Relaxed structures: Ge0.875Sn0.125/Si0.1875Ge0.8125 on Si0.5Ge0.5(001)

Each layer is strained to the substrate's lattice, and an alloy is one quasirandom cell.

A superlattice of the two layers (Ge82Si9Sn5), relaxed in r2SCAN:
96
Lattice="7.8362 0 0 0 7.8362 0 0 0 34.7644" pbc="T T T"
Ge 7.811 3.948 0.733
Ge 3.945 3.918 0.768
Ge 3.928 7.834 0.804
Ge 7.833 7.802 0.77
Ge 1.944 3.956 2.141
Ge 5.894 3.923 2.232
Ge 1.948 7.796 2.215
Ge 5.897 7.822 2.241
Ge 1.877 1.991 3.532
Ge 5.968 1.956 3.653
Ge 1.975 5.839 3.673
Ge 5.868 5.87 3.712
Ge 0.061 1.983 5.115
Sn 3.868 1.977 5.128
Ge 0.024 5.851 5.113
Ge 3.901 5.839 5.177
Ge 0.107 7.826 6.507
Ge 0.031 3.929 6.606
Ge 3.792 7.756 6.636
Ge 3.905 3.974 6.737
Sn 5.907 0.052 8.051
Ge 5.925 3.899 8.073
Ge 1.908 7.792 8.141
Ge 1.928 3.952 8.155
Ge 1.88 1.953 9.54
Ge 5.979 2.059 9.616
Ge 1.935 5.874 9.669
Sn 5.873 5.812 9.767
Ge 0.032 1.982 11.125
Sn 3.908 1.978 11.127
Ge 0.107 5.862 11.233
Ge 3.79 5.86 11.254
Ge 0.023 0.01 12.598
Ge 0.053 3.913 12.642
Ge 3.895 7.781 12.709
Ge 3.865 3.973 12.753
Ge 1.923 0.002 14.119
Ge 5.91 3.958 14.075
Ge 5.912 7.797 14.07
Ge 1.922 3.921 14.188
Ge 5.956 1.957 15.45
Ge 1.874 1.939 15.56
Ge 1.937 5.901 15.605
Ge 5.9 5.88 15.586
Sn 3.951 1.945 17.046
Ge 7.798 1.946 17.022
Ge 3.92 5.891 17.035
Ge 7.834 5.89 17.057
Ge 7.798 0.005 18.504
Ge 7.827 3.912 18.462
Ge 3.923 4.008 18.554
Ge 3.954 7.745 18.598
Ge 1.932 3.904 19.937
Ge 1.933 0.013 19.956
Ge 5.903 3.967 19.95
Si 5.902 7.79 19.964
Ge 5.885 1.936 21.313
Si 1.948 1.967 21.342
Ge 1.919 5.869 21.372
Si 5.916 5.901 21.357
Ge 3.898 1.963 22.72
Ge 3.949 5.875 22.719
Ge 0.018 1.962 22.77
Ge 7.802 5.875 22.82
Si 0 0.011 24.167
Ge 3.917 0 24.151
Ge 3.948 3.919 24.171
Si 7.808 3.908 24.187
Ge 1.933 0 25.563
Ge 5.903 0.008 25.561
Ge 1.934 3.918 25.565
Si 5.902 3.911 25.562
Ge 1.952 1.955 27.006
Ge 5.885 1.987 26.975
Ge 5.888 5.849 26.971
Ge 1.95 5.88 27.001
Ge 3.931 1.959 28.414
Ge 7.824 1.959 28.437
Ge 3.923 5.875 28.415
Ge 7.832 5.875 28.438
Ge 3.951 0.002 29.858
Ge 7.806 -0.001 29.879
Ge 0.002 3.916 29.872
Ge 3.918 3.913 29.85
Ge 1.967 0.028 31.283
Ge 1.968 3.886 31.303
Ge 5.871 3.939 31.294
Si 5.871 7.815 31.28
Ge 5.877 1.924 32.678
Si 1.962 1.951 32.709
Ge 1.975 5.881 32.695
Si 5.865 5.909 32.653
Ge 0.019 1.945 34.108
Ge 3.902 1.945 34.109
Ge 3.964 5.888 34.105
Ge 7.795 5.888 34.05
